Relaxed point defects in TaSbRu (F-43m)

Each is one defect in a periodic cell, named by the atoms that it adds and removes. Nearby atoms may have rearranged, and its site needn't be the most stable one. Unless it was free, the lattice is the bulk crystal's, which may come from another functional.

Sb in place of one Ru atom (Ru15Sb17Ta16, charge +1), relaxed in r2SCAN:
48
Lattice="-6.1534 6.1534 -6.1534 6.1534 6.1534 -6.1534 -6.1534 -6.1534 -6.1534" pbc="T T T"
Ta -6.128 6.157 -18.417
Ta -3.097 6.09 -15.352
Sb -6.205 5.951 -15.332
Ru -4.597 4.544 -13.803
Sb -6.172 3.044 -12.295
Ta -3.1 3.049 -12.316
Ta -6.134 6.127 -12.294
Sb -3.069 6.133 -12.313
Ta -3.072 9.208 -12.269
Ru -4.618 1.513 -10.79
Ru -1.523 4.616 -10.776
Ru -4.61 7.655 -10.77
Ru -1.571 10.702 -10.789
Sb 1.483 1.766 -10.65
Sb -6.183 0.005 -9.258
Ta -3.082 -0.014 -9.262
Sb -3.073 3.033 -9.271
Ta -6.091 3.065 -9.242
Sb -6.141 6.137 -9.205
Ta -3.08 6.127 -9.248
Sb 0.005 6.197 -9.243
Sb -3.095 9.202 -9.233
Ta -0.024 9.17 -9.22
Sb -9.03 3.24 -9.055
Ta -0.148 3.276 -9.058
Ru -4.584 -1.474 -7.763
Ru -7.671 1.52 -7.673
Ru -1.497 1.518 -7.72
Ru -4.593 4.554 -7.745
Ru 1.523 4.644 -7.674
Ru -1.57 7.672 -7.677
Sb -6.255 -2.948 -6.376
Ta -3.042 -2.955 -6.233
Ta -6.146 0.037 -6.18
Sb -3.067 0.028 -6.176
Ta -3.058 3.037 -6.181
Sb -6.136 3.091 -6.165
Sb -3.07 6.031 -6.195
Ta -0.001 6.14 -6.153
Sb 3.105 6.142 -6.159
Sb 0.024 3.048 -6.131
Ru -1.529 -1.512 -4.643
Ru -4.61 1.538 -4.636
Ru -1.529 4.576 -4.625
Ta -3.071 0.042 -3.086
Sb -3.086 3.069 -3.093
Ta -0.009 3.073 -3.135
Ru -1.565 1.517 -1.575

Sb in place of one Ru atom (Ru15Sb17Ta16, charge -1), relaxed in r2SCAN:
48
Lattice="-6.1534 6.1534 -6.1534 6.1534 6.1534 -6.1534 -6.1534 -6.1534 -6.1534" pbc="T T T"
Sb -9.258 3.047 -15.35
Sb -6.228 5.912 -15.346
Ru -7.741 1.516 -13.788
Ru -1.497 1.551 -13.798
Ru -4.599 4.523 -13.808
Sb -0.09 3.314 -12.367
Sb -3.048 0.017 -12.291
Sb -6.181 3.053 -12.289
Ta -3.097 3.097 -12.29
Ta -6.126 6.145 -12.319
Sb -3.105 6.178 -12.345
Sb -0.014 9.201 -12.318
Ta -0.015 12.183 -12.315
Ru -4.614 1.534 -10.775
Sb 1.537 1.563 -10.762
Ru -1.617 4.719 -10.751
Ru -4.614 7.689 -10.773
Ru -1.614 10.66 -10.793
Sb -6.181 0.019 -9.256
Ta -3.094 -0.025 -9.26
Ta -6.126 3.097 -9.257
Sb -3.049 3.052 -9.257
Ta -9.211 -0.126 -9.222
Ta -0.026 3.213 -9.211
Ta -3.101 6.144 -9.227
Sb -6.123 6.178 -9.195
Sb -0.017 6.186 -9.224
Ta -0.037 9.151 -9.195
Ru -1.489 1.518 -7.757
Ru -4.596 -1.453 -7.742
Ru -7.73 1.549 -7.747
Ru -4.626 4.523 -7.739
Ru 1.519 4.697 -7.656
Ta -3.058 -2.944 -6.17
Sb -3.057 0.029 -6.167
Ta -6.19 0.071 -6.198
Ta -3.039 2.999 -6.196
Sb 0.03 3.046 -6.19
Ta 3.055 3.078 -6.161
Sb -3.01 5.918 -6.195
Ta 0.014 6.128 -6.135
Ru -1.453 -1.433 -4.644
Ru -4.614 1.535 -4.621
Ru -1.465 4.507 -4.603
Sb -3.061 3.046 -3.073
Ta 0.023 3.08 -3.08
Sb -2.974 -2.838 -3.025
Ta -3.037 0.072 -3.04

Sb in place of one Ru atom (Ru15Sb17Ta16, charge +2, atomic moments summing to 0.7 μB), relaxed in r2SCAN:
48
Lattice="-6.1534 6.1534 -6.1534 6.1534 6.1534 -6.1534 -6.1534 -6.1534 -6.1534" pbc="T T T"
Ta -6.117 6.127 -18.422
Sb -6.205 5.99 -15.367
Ta -3.107 6.118 -15.402
Ru -4.606 4.56 -13.826
Sb -6.146 3.043 -12.296
Ta -3.119 3.053 -12.313
Ta -6.135 6.135 -12.311
Sb -3.079 6.133 -12.325
Ta -3.083 9.201 -12.264
Ru -4.615 1.505 -10.775
Ru -1.536 4.617 -10.771
Ru -4.614 7.652 -10.774
Ru -1.575 10.699 -10.785
Sb 1.568 1.852 -10.701
Ta -3.089 -0.027 -9.252
Sb -3.079 3.037 -9.259
Sb -6.172 -0.018 -9.241
Ta -6.099 3.052 -9.246
Sb -6.145 6.137 -9.21
Ta -3.088 6.129 -9.246
Sb -0.001 6.195 -9.238
Sb -3.1 9.193 -9.239
Ta -0.02 9.182 -9.224
Ta -0.131 3.263 -9.077
Sb -9.016 3.274 -9.019
Ru -4.601 -1.525 -7.71
Ru -7.678 1.508 -7.685
Ru -1.51 1.518 -7.723
Ru -4.615 4.554 -7.73
Ru 1.513 4.643 -7.671
Ru -1.564 7.672 -7.676
Sb -6.315 -2.971 -6.344
Ta -2.955 -2.911 -6.277
Ta -6.151 0.025 -6.163
Sb -3.073 0.038 -6.164
Ta -3.065 3.035 -6.176
Sb -6.151 3.07 -6.162
Sb -3.054 6.014 -6.196
Sb 3.101 6.139 -6.155
Sb 0.016 3.044 -6.136
Ta 0.003 6.134 -6.143
Ru -1.517 -1.514 -4.642
Ru -4.617 1.538 -4.629
Ru -1.52 4.565 -4.617
Ta -3.076 0.051 -3.085
Sb -3.09 3.074 -3.093
Ta -0.006 3.054 -3.127
Ru -1.564 1.52 -1.57

Sb in place of one Ru atom (Ru15Sb17Ta16, charge -2, atomic moments summing to 0.7 μB), relaxed in r2SCAN:
48
Lattice="-6.1534 6.1534 -6.1534 6.1534 6.1534 -6.1534 -6.1534 -6.1534 -6.1534" pbc="T T T"
Ru -4.632 4.604 -13.875
Sb -0.24 3.201 -12.37
Sb -3.106 6.185 -12.356
Sb -6.141 3.067 -12.3
Ta -3.15 3.119 -12.342
Ta -9.134 3.167 -12.32
Ta -6.14 6.161 -12.337
Ta -0.022 6.18 -12.308
Ta -3.078 9.207 -12.319
Sb 0.009 9.247 -12.286
Ru -4.614 1.522 -10.774
Sb 1.528 1.631 -10.76
Ru -7.568 4.711 -10.797
Ru -4.614 7.683 -10.773
Ru -1.658 4.713 -10.748
Sb 0.001 6.162 -9.251
Sb -0.163 -0.156 -9.244
Ta -3.131 -0.053 -9.217
Ta -9.159 -0.03 -9.247
Sb -6.145 -0.015 -9.236
Ta -6.076 3.119 -9.203
Sb -3.091 3.067 -9.244
Sb -8.986 3.203 -9.178
Ta -0.106 3.178 -9.212
Sb -6.121 6.183 -9.185
Ta -3.085 6.162 -9.208
Sb -3.115 9.182 -9.181
Ta -0.037 9.187 -9.223
Ru -4.625 -1.539 -7.662
Ru -7.62 1.525 -7.675
Ru -1.565 1.521 -7.723
Ru -4.592 4.609 -7.665
Ru 1.549 4.614 -7.732
Ru -1.507 7.674 -7.674
Ru 4.546 7.678 -7.722
Ta -3.037 3.038 -6.169
Sb 0.041 3.026 -6.207
Ta 0.053 6.1 -6.178
Sb 3.07 6.139 -6.158
Sb -3.071 0.005 -6.143
Sb -2.915 6.017 -6.136
Ta 6.084 6.125 -6.141
Ru -4.613 1.536 -4.622
Ru -1.413 4.504 -4.614
Ru 4.489 4.504 -4.63
Ta -3.051 0.027 -3.085
Sb -3.083 3.093 -3.105
Ta 0.001 3.054 -3.076

One interstitial Ta atom (Ru36Sb36Ta37, charge +5), relaxed in r2SCAN:
109
Lattice="0 -6.1534 12.3067 12.3067 0 6.1534 -6.1534 12.3067 0" pbc="T T T"
Sb -3.075 6.156 0.028
Ru 1.531 1.55 1.542
Ru -1.524 4.621 1.54
Sb -0.002 0.003 3.055
Ta 3.083 0.009 3.078
Sb 6.149 -0.001 3.076
Ta 0.008 3.078 3.052
Sb 3.086 3.077 3.067
Ta -3.069 6.16 3.085
Sb -0.009 6.166 3.087
Ta 3.076 6.155 3.076
Sb -3.074 9.228 3.096
Ta -0.002 9.234 3.089
Ru 1.539 -1.535 4.621
Ru 4.62 1.554 4.616
Ru 1.565 4.643 4.593
Ru -1.535 7.697 4.637
Ru 4.616 7.699 4.609
Ru 1.535 10.772 4.612
Ru -1.536 1.545 4.666
Ta 0.076 -0.067 6.084
Ta 6.168 0.002 6.149
Sb 9.236 -0.002 6.134
Ta 9.244 3.069 6.149
Sb 0.078 3.164 6.076
Ta 3.074 9.234 6.149
Sb 3.107 0.011 6.153
Ta 12.305 -0.001 6.152
Ta 3.11 3.079 6.153
Sb 6.172 3.071 6.153
Sb -3.076 6.175 6.166
Ta 0.004 6.184 6.161
Sb 3.088 6.163 6.159
Ta 6.156 6.159 6.157
Ta -3.066 9.233 6.168
Sb 0.002 9.248 6.16
Sb 6.142 9.224 6.163
Ru 4.616 -1.522 7.699
Ta -1.541 1.532 7.689
Ru 1.49 1.541 7.69
Ru 7.714 1.538 7.687
Ru -1.539 4.568 7.699
Ru 4.625 4.607 7.682
Ru -4.619 7.691 7.707
Ru 1.534 7.694 7.686
Ru 7.699 7.701 7.7
Ru 4.609 10.776 7.693
Ta -0.002 -3.106 9.229
Sb 3.083 -3.071 9.224
Ta 6.154 -3.075 9.228
Ta 3.106 0 9.228
Sb 6.165 0.009 9.218
Ta 9.239 -0.002 9.198
Sb 3.102 3.073 9.227
Ta 6.163 3.069 9.223
Sb 9.241 3.077 9.207
Ta -3.076 6.177 9.238
Sb -0.005 6.179 9.228
Ta 3.081 6.151 9.224
Sb 6.151 6.154 9.226
Sb 3.082 9.219 9.219
Ta 6.149 9.226 9.232
Sb 0.078 -0.077 9.31
Ta 0.07 3.145 9.303
Sb -3.161 3.157 9.31
Ru 7.671 -1.565 10.743
Ru -1.542 1.54 10.721
Ru 1.558 -1.558 10.789
Ru 4.617 1.525 10.765
Ru -4.643 4.639 10.795
Ru 1.536 4.613 10.77
Ru 7.691 4.617 10.768
Ru -1.55 7.692 10.762
Ru 4.61 7.684 10.773
Sb 9.152 -0.084 12.223
Ta 9.162 3.147 12.238
Sb -0.007 -3.085 12.301
Ta 3.076 -3.076 12.307
Sb 6.142 -3.087 12.306
Ta 9.23 -3.116 12.305
Ta -0.001 0.001 12.334
Sb 3.07 0.006 12.313
Ta 6.129 -0.006 12.307
Ta -3.078 3.078 12.339
Sb -0.014 3.075 12.334
Ta 3.071 3.063 12.313
Sb 6.129 3.066 12.306
Sb 3.075 6.137 12.311
Ta 6.147 6.145 12.313
Sb -3.078 6.163 12.318
Ta -0.011 6.153 12.312
Sb 6.149 9.204 12.31
Ru 7.689 -4.62 13.835
Ru 4.618 -1.53 13.833
Ru 10.769 -1.489 13.844
Ru 1.523 1.534 13.844
Ru 7.742 1.539 13.842
Ru 4.609 4.597 13.847
Ru -1.554 4.613 13.851
Ta 6.153 -3.082 15.373
Sb 9.231 -3.104 15.369
Sb 6.13 0.001 15.379
Sb 3.057 3.07 15.384
Ta 6.121 3.07 15.385
Ta 3.07 6.141 15.382
Sb 6.139 6.141 15.375
Ta 9.161 -0.068 15.455
Ru 10.774 -4.613 16.907
Ru 7.697 -1.537 16.919

One interstitial Ru atom (Ru37Sb36Ta36, charge +2), relaxed in r2SCAN:
109
Lattice="0 -6.1534 12.3067 12.3067 0 6.1534 -6.1534 12.3067 0" pbc="T T T"
Ru -1.534 4.62 1.539
Ru 1.531 1.545 1.555
Sb -0.009 0.004 3.084
Ta 3.081 -0.003 3.08
Ta 0.008 3.085 3.071
Sb 3.09 3.081 3.069
Ta -3.076 6.155 3.076
Sb 0.001 6.165 3.071
Sb -3.069 9.222 3.078
Ta 0.001 9.231 3.076
Ru 1.55 -1.552 4.606
Ru 4.613 1.541 4.619
Ru 1.571 4.648 4.584
Ru -1.536 7.688 4.623
Ru 4.624 7.703 4.607
Ru 1.536 10.772 4.613
Ru -1.539 1.542 4.673
Ta 0.034 -0.035 6.12
Sb 9.227 0.001 6.147
Ta 3.091 3.083 6.146
Sb 0.074 3.151 6.081
Ta 0.009 6.163 6.147
Sb 3.089 6.164 6.149
Sb 3.071 0.008 6.156
Ta 6.154 -0.001 6.152
Ta 12.292 0.012 6.173
Sb 6.154 3.068 6.161
Ta 9.23 3.074 6.159
Sb -3.074 6.151 6.161
Ta 6.156 6.153 6.155
Ta -3.074 9.224 6.153
Sb -0.003 9.236 6.151
Ta 3.076 9.231 6.152
Sb 6.141 9.234 6.166
Ru 4.604 -1.533 7.689
Ru -1.539 1.538 7.691
Ru 1.481 1.54 7.691
Ru 7.7 1.537 7.698
Ru -1.54 4.56 7.692
Ru 4.611 4.61 7.689
Ru -4.617 7.692 7.698
Ru 1.531 7.684 7.682
Ru 7.697 7.696 7.688
Ru 4.605 10.777 7.701
Ta 0.006 -3.088 9.238
Sb 3.082 -3.083 9.229
Ta 3.088 -0.007 9.235
Sb 6.147 -0.003 9.218
Ta 9.224 -0.008 9.222
Sb 3.075 3.066 9.222
Ta 6.154 3.077 9.229
Sb 9.238 3.073 9.232
Sb -0.005 6.145 9.222
Ta -3.083 6.16 9.238
Ta 3.081 6.151 9.231
Sb 6.145 6.16 9.222
Ta -0.011 9.212 9.216
Sb 3.072 9.216 9.219
Ta 6.155 9.227 9.232
Sb 0.071 -0.073 9.301
Sb -3.152 3.149 9.303
Ta 0.037 3.108 9.265
Ru 7.661 -1.569 10.738
Ru -1.54 1.54 10.71
Ru 1.567 -1.565 10.798
Ru 4.617 1.535 10.766
Ru -4.647 4.648 10.801
Ru 1.553 4.625 10.779
Ru 7.679 4.63 10.756
Ru -1.543 7.676 10.762
Ru 4.612 7.697 10.775
Sb 9.158 -0.075 12.233
Sb -0.002 -3.082 12.313
Ta 3.091 -3.091 12.321
Sb 6.145 -3.093 12.302
Ta 9.226 -3.091 12.302
Sb 12.3 -3.077 12.316
Sb -3.069 0.006 12.305
Ta 0.008 -0.004 12.316
Sb 3.082 0 12.312
Ta 6.149 -0.009 12.299
Ta -3.083 3.083 12.32
Sb -0.01 3.072 12.301
Ta 3.084 3.075 12.309
Sb 6.155 3.068 12.31
Ta 9.197 3.112 12.273
Ta 0.005 6.149 12.311
Sb 3.083 6.149 12.314
Sb -3.082 6.16 12.321
Ta 6.152 6.154 12.307
Ru 7.696 -4.611 13.844
Ru 4.631 -1.531 13.84
Ru 10.769 -1.482 13.846
Ru 1.534 1.543 13.834
Ru 7.749 1.54 13.843
Ru -1.539 4.612 13.842
Ru 4.62 4.608 13.848
Sb 6.151 -6.153 15.381
Ta 6.158 -3.081 15.386
Sb 9.234 -3.073 15.376
Ta 3.096 0.015 15.371
Sb 6.16 0.007 15.378
Ta 9.197 -0.035 15.417
Sb 3.069 3.078 15.381
Ta 6.145 3.083 15.391
Ta 3.077 6.153 15.384
Sb 6.141 6.158 15.386
Ru 10.765 -4.603 16.919
Ru 7.682 -1.55 16.936

One interstitial Ta atom (Ru36Sb36Ta37, charge +4, atomic moments summing to 0.8 μB), relaxed in r2SCAN:
109
Lattice="0 -6.1534 12.3067 12.3067 0 6.1534 -6.1534 12.3067 0" pbc="T T T"
Sb -3.078 6.153 0.032
Ru 1.531 1.549 1.544
Ru -1.527 4.619 1.543
Sb -0.006 0.003 3.06
Ta 3.084 0.008 3.076
Sb 6.15 0 3.075
Ta 0.006 3.077 3.055
Sb 3.086 3.078 3.068
Ta -3.072 6.16 3.085
Sb -0.008 6.166 3.085
Sb -3.074 9.228 3.092
Ta -0.001 9.235 3.085
Ru 1.543 -1.537 4.618
Ru 4.62 1.553 4.615
Ru 1.565 4.646 4.592
Ru -1.537 7.698 4.633
Ru 4.614 7.699 4.611
Ru 1.535 10.774 4.613
Ru -1.54 1.542 4.664
Ta 0.07 -0.063 6.088
Sb 3.107 0.008 6.15
Ta 6.166 0.002 6.15
Sb 9.233 -0.002 6.142
Sb 0.076 3.162 6.068
Ta 12.301 0 6.157
Ta 3.109 3.077 6.153
Sb 6.167 3.072 6.156
Ta 9.24 3.069 6.155
Sb -3.083 6.18 6.162
Ta -0.002 6.184 6.16
Sb 3.085 6.162 6.16
Ta 6.152 6.158 6.16
Ta -3.07 9.234 6.165
Sb 0 9.247 6.156
Ta 3.072 9.232 6.151
Sb 6.141 9.226 6.164
Ru 4.613 -1.525 7.695
Ru 1.499 1.529 7.679
Ru 7.707 1.539 7.691
Ta -1.514 1.562 7.717
Ru -1.554 4.579 7.686
Ru 4.62 4.607 7.685
Ru -4.621 7.695 7.707
Ru 1.528 7.69 7.684
Ru 7.695 7.701 7.7
Ru 4.607 10.774 7.696
Ta -0.003 -3.101 9.232
Sb 3.08 -3.071 9.226
Ta 3.105 0.001 9.227
Sb 6.16 0.004 9.218
Ta 9.229 -0.008 9.212
Sb 3.087 3.072 9.226
Ta 6.158 3.072 9.225
Sb 9.237 3.075 9.214
Ta -3.079 6.178 9.235
Sb -0.007 6.163 9.227
Ta 3.08 6.154 9.231
Sb 6.146 6.157 9.227
Ta -0.007 9.223 9.223
Sb 3.074 9.217 9.218
Ta 6.148 9.229 9.233
Sb 0.076 -0.086 9.31
Ta 0.068 3.144 9.3
Sb -3.172 3.155 9.309
Ru 7.663 -1.568 10.739
Ru -1.556 1.527 10.73
Ru 1.561 -1.557 10.794
Ru 4.616 1.53 10.761
Ru -4.645 4.642 10.799
Ru 1.556 4.634 10.79
Ru 7.685 4.623 10.766
Ru -1.551 7.688 10.76
Ru 4.611 7.693 10.773
Sb 9.15 -0.08 12.227
Ta 9.162 3.144 12.243
Sb -0.007 -3.084 12.304
Ta 3.078 -3.079 12.309
Sb 6.14 -3.089 12.302
Ta 9.222 -3.098 12.301
Ta -0.003 0.001 12.335
Sb 3.075 0.009 12.313
Ta 6.138 -0.01 12.3
Ta -3.079 3.076 12.339
Sb -0.014 3.074 12.318
Ta 3.074 3.073 12.313
Sb 6.13 3.067 12.308
Sb -3.077 6.162 12.319
Ta -0.004 6.155 12.314
Sb 3.082 6.153 12.319
Ta 6.145 6.15 12.314
Sb 6.146 9.211 12.313
Ru 7.687 -4.612 13.841
Ru 4.618 -1.531 13.836
Ru 10.766 -1.49 13.844
Ru 1.523 1.538 13.842
Ru 7.735 1.537 13.842
Ru -1.55 4.612 13.849
Ru 4.611 4.602 13.852
Ta 6.153 -3.079 15.375
Sb 9.231 -3.097 15.373
Ta 3.077 0.004 15.38
Sb 6.132 0.002 15.379
Sb 3.058 3.072 15.384
Ta 6.122 3.071 15.388
Ta 3.071 6.146 15.384
Sb 6.139 6.146 15.379
Ta 9.161 -0.065 15.451
Ru 10.771 -4.611 16.913
Ru 7.693 -1.538 16.926

One interstitial Ru atom (Ru37Sb36Ta36, charge +3, atomic moments summing to 0.9 μB), relaxed in r2SCAN:
109
Lattice="0 -6.1534 12.3067 12.3067 0 6.1534 -6.1534 12.3067 0" pbc="T T T"
Sb -3.067 6.161 0.005
Ru -1.528 4.618 1.539
Ru 1.531 1.548 1.552
Sb -0.007 0.002 3.08
Ta 3.083 -0.001 3.08
Ta 0.007 3.08 3.064
Sb 3.092 3.076 3.069
Ta -3.073 6.155 3.078
Sb -0.003 6.164 3.076
Sb -3.067 9.222 3.08
Ta 0.004 9.232 3.078
Ru 1.551 -1.551 4.605
Ru 4.62 1.547 4.62
Ru 1.57 4.642 4.589
Ru -1.532 7.688 4.628
Ru 4.624 7.699 4.609
Ru 1.539 10.771 4.613
Ru -1.537 1.543 4.673
Ta 0.04 -0.04 6.113
Sb 9.231 0.001 6.144
Sb 0.066 3.148 6.084
Sb 3.077 0.007 6.152
Ta 6.159 -0.001 6.151
Ta 12.294 0.011 6.17
Ta 3.1 3.078 6.152
Sb 6.164 3.07 6.158
Ta 9.238 3.075 6.156
Sb -3.074 6.155 6.164
Ta 0.005 6.168 6.155
Sb 3.09 6.162 6.156
Ta 6.159 6.155 6.156
Ta -3.072 9.226 6.155
Sb -0.001 9.24 6.153
Ta 3.076 9.231 6.152
Sb 6.142 9.233 6.165
Ru 4.607 -1.528 7.689
Ru -1.516 1.539 7.689
Ru 1.485 1.542 7.69
Ru 7.706 1.539 7.695
Ru -1.538 4.558 7.693
Ru 4.619 4.606 7.686
Ru -4.619 7.691 7.699
Ru 1.528 7.683 7.683
Ru 7.698 7.696 7.689
Ru 4.606 10.776 7.7
Ta 0.004 -3.092 9.232
Sb 3.083 -3.081 9.225
Ta 3.094 -0.001 9.229
Sb 6.153 -0.002 9.217
Ta 9.226 -0.009 9.22
Sb 3.082 3.069 9.226
Ta 6.16 3.075 9.229
Sb 9.24 3.072 9.227
Sb -0.005 6.147 9.227
Ta -3.083 6.16 9.239
Ta 3.083 6.15 9.232
Sb 6.15 6.158 9.224
Ta -0.01 9.213 9.217
Sb 3.072 9.215 9.219
Ta 6.156 9.226 9.232
Sb 0.067 -0.071 9.299
Sb -3.151 3.149 9.305
Ta 0.042 3.113 9.272
Ru 7.663 -1.569 10.738
Ru -1.539 1.538 10.708
Ru 1.567 -1.561 10.792
Ru 4.62 1.532 10.764
Ru -4.646 4.646 10.801
Ru 1.553 4.622 10.779
Ru 7.687 4.625 10.76
Ru -1.545 7.679 10.762
Ru 4.614 7.694 10.773
Sb 9.159 -0.076 12.231
Sb -0.002 -3.082 12.307
Ta 3.086 -3.085 12.316
Sb 6.145 -3.092 12.3
Ta 9.226 -3.093 12.3
Sb 12.3 -3.079 12.313
Ta 0.009 -0.002 12.321
Sb 3.083 0.004 12.312
Ta 6.151 -0.01 12.299
Ta -3.083 3.084 12.322
Sb -0.01 3.071 12.304
Ta 3.085 3.074 12.31
Sb 6.156 3.066 12.311
Ta 9.196 3.114 12.271
Sb 3.083 6.149 12.314
Sb -3.081 6.161 12.322
Ta 0.002 6.15 12.311
Ta 6.153 6.151 12.308
Ru 7.695 -4.611 13.841
Ru 4.629 -1.531 13.839
Ru 10.771 -1.48 13.845
Ru 1.533 1.54 13.838
Ru 7.758 1.538 13.844
Ru -1.539 4.612 13.844
Ru 4.621 4.604 13.847
Sb 6.153 -6.153 15.381
Ta 6.161 -3.079 15.379
Sb 9.237 -3.08 15.37
Ta 3.091 0.008 15.379
Sb 6.156 0.008 15.376
Ta 9.196 -0.034 15.417
Sb 3.07 3.076 15.381
Ta 6.146 3.081 15.391
Ta 3.078 6.151 15.382
Sb 6.141 6.154 15.384
Ru 10.769 -4.604 16.914
Ru 7.693 -1.542 16.927

One interstitial Ru atom (Ru37Sb36Ta36, charge +4), loosely relaxed in r2SCAN:
109
Lattice="0 -6.1534 12.3067 12.3067 0 6.1534 -6.1534 12.3067 0" pbc="T T T"
Sb -3.07 6.161 0.01
Ru 1.53 1.548 1.549
Ru -1.528 4.617 1.539
Sb -0.009 0.004 3.076
Ta 3.083 0.002 3.08
Ta 0.005 3.079 3.062
Sb 3.09 3.076 3.069
Ta -3.074 6.156 3.081
Sb -0.007 6.165 3.079
Sb -3.069 9.222 3.084
Ta 0.002 9.233 3.081
Ru 1.548 -1.547 4.609
Ru 4.621 1.549 4.619
Ru 1.566 4.64 4.591
Ru -1.533 7.689 4.632
Ru 4.622 7.697 4.607
Ru 1.538 10.769 4.613
Ru -1.537 1.543 4.674
Ta 0.042 -0.038 6.11
Sb 9.231 0.001 6.142
Sb 0.063 3.147 6.087
Sb 3.082 0.009 6.151
Ta 6.161 -0.001 6.152
Ta 12.295 0.007 6.167
Ta 3.101 3.08 6.153
Sb 6.164 3.07 6.159
Ta 9.24 3.076 6.155
Sb -3.076 6.157 6.165
Ta 0 6.169 6.16
Sb 3.088 6.163 6.159
Ta 6.157 6.155 6.157
Ta -3.072 9.229 6.157
Sb -0.003 9.241 6.155
Ta 3.075 9.232 6.152
Sb 6.141 9.232 6.165
Ru 4.609 -1.526 7.69
Ru -1.514 1.536 7.696
Ru 1.486 1.541 7.69
Ru 7.708 1.539 7.694
Ru -1.539 4.557 7.694
Ru 4.62 4.604 7.684
Ru -4.622 7.69 7.702
Ru 1.525 7.682 7.685
Ru 7.697 7.697 7.691
Ru 4.607 10.775 7.699
Ta 0 -3.095 9.228
Sb 3.081 -3.079 9.221
Ta 3.098 0.003 9.226
Sb 6.155 0.002 9.217
Ta 9.228 -0.009 9.218
Sb 3.083 3.071 9.227
Ta 6.162 3.075 9.23
Sb 9.24 3.073 9.226
Sb -0.007 6.149 9.229
Ta -3.081 6.163 9.237
Ta 3.082 6.15 9.232
Sb 6.15 6.158 9.225
Ta -0.01 9.215 9.219
Sb 3.07 9.215 9.219
Ta 6.153 9.228 9.233
Sb 0.065 -0.067 9.297
Sb -3.151 3.147 9.301
Ta 0.044 3.115 9.276
Ru 7.664 -1.569 10.74
Ru -1.54 1.538 10.71
Ru 1.564 -1.56 10.79
Ru 4.62 1.531 10.762
Ru -4.645 4.643 10.799
Ru 1.551 4.621 10.779
Ru 7.687 4.623 10.762
Ru -1.548 7.682 10.761
Ru 4.613 7.693 10.772
Sb 9.158 -0.073 12.231
Sb -0.005 -3.083 12.305
Ta 3.081 -3.078 12.312
Sb 6.143 -3.09 12.299
Ta 9.224 -3.093 12.3
Sb 12.298 -3.08 12.312
Ta 0.003 0.001 12.326
Sb 3.079 0.008 12.312
Ta 6.149 -0.009 12.3
Ta -3.083 3.085 12.325
Sb -0.011 3.074 12.307
Ta 3.082 3.074 12.31
Sb 6.153 3.066 12.31
Ta 9.192 3.115 12.271
Sb 3.081 6.149 12.314
Sb -3.08 6.162 12.322
Ta -0.001 6.151 12.312
Ta 6.15 6.15 12.309
Ru 7.692 -4.611 13.84
Ru 4.625 -1.531 13.839
Ru 10.772 -1.479 13.845
Ru 1.528 1.538 13.84
Ru 7.757 1.537 13.846
Ru -1.543 4.609 13.847
Ru 4.618 4.602 13.848
Sb 6.153 -6.153 15.382
Ta 6.158 -3.077 15.376
Sb 9.237 -3.082 15.368
Ta 3.086 0.005 15.381
Sb 6.15 0.007 15.375
Ta 9.192 -0.035 15.419
Sb 3.067 3.075 15.38
Ta 6.14 3.08 15.389
Ta 3.076 6.15 15.382
Sb 6.14 6.15 15.381
Ru 10.771 -4.607 16.912
Ru 7.694 -1.542 16.924
